Relaxed surfaces of Pd3Se2 (Cmcm)

Miller indices refer to the conventional cell with roughly a = 3.7 Å, b = 12.2 Å, c = 7.5 Å. A slab's termination, or an adsorbate's site, needn't be the most stable one. Unless it was free, the lattice is the bulk crystal's, which may come from another functional.

A (110) slab with CH3 added as an adsorbate (CH3Pd36Se24), relaxed in r2SCAN with the first 30 atoms held:
64
Lattice="7.8051 0 0 0 12.8079 0 0 0 24.6208" pbc="T T F"
Se 3.949 0.398 6.173
Se 7.759 6.801 6.173
Se 1.9 3.671 6.529
Se 2.003 10.075 6.529
Pd 4.269 2.663 7.138
Pd 7.438 9.067 7.138
Pd 1.897 1.293 7.246
Pd 2.006 7.697 7.246
Pd 7.44 2.837 7.348
Pd 4.268 9.241 7.348
Pd 5.817 0.408 7.792
Pd 3.423 5.23 7.784
Pd 5.89 6.812 7.792
Pd 0.479 11.634 7.784
Pd 0.707 5.369 8.101
Pd 3.196 11.773 8.101
Se 5.722 4.314 8.179
Se 5.985 10.718 8.179
Se 0.09 1.01 8.918
Se 3.812 7.414 8.918
Se 3.718 0.988 9.782
Se 0.184 7.392 9.782
Pd 7.056 3.336 10.242
Pd 4.652 9.74 10.242
Pd 4.256 3.466 10.322
Se 1.881 4.481 10.289
Pd 7.451 9.87 10.322
Se 2.021 10.885 10.289
Pd 1.961 2.175 11.209
Pd 1.942 8.579 11.209
Pd 5.868 0.846 10.904
Pd 5.859 7.289 10.942
Pd 3.498 5.986 11.68
Pd 0.394 12.383 11.726
Se 5.909 4.967 11.835
Se 5.798 11.353 11.83
Pd 0.716 6.095 11.915
Pd 3.193 12.489 11.875
Se 7.612 2.028 12.34
Se 4.092 8.436 12.355
Se 3.951 2.088 13.172
Se 7.785 8.437 13.174
Se 2.057 5.196 13.903
Se 1.834 11.582 13.93
Pd 7.134 4.192 14.039
Pd 4.61 10.538 14.025
Pd 4.409 4.333 14.147
Pd 7.327 10.695 14.282
Pd 1.964 2.734 14.424
Pd 2.012 9.144 14.406
Pd 3.549 0.27 14.769
Pd 5.82 1.836 14.777
Pd 5.951 8.215 14.827
Pd 3.532 6.865 14.925
Pd 0.405 0.458 14.962
Pd 0.538 6.733 15.079
Se 5.841 12.271 15.536
Se 5.907 5.851 15.552
Se 0.042 2.704 15.957
Se 3.924 9.09 15.964
H 1.962 5.537 16.98
C 1.055 6.139 16.997
H 0.224 5.587 17.428
H 1.217 7.095 17.495
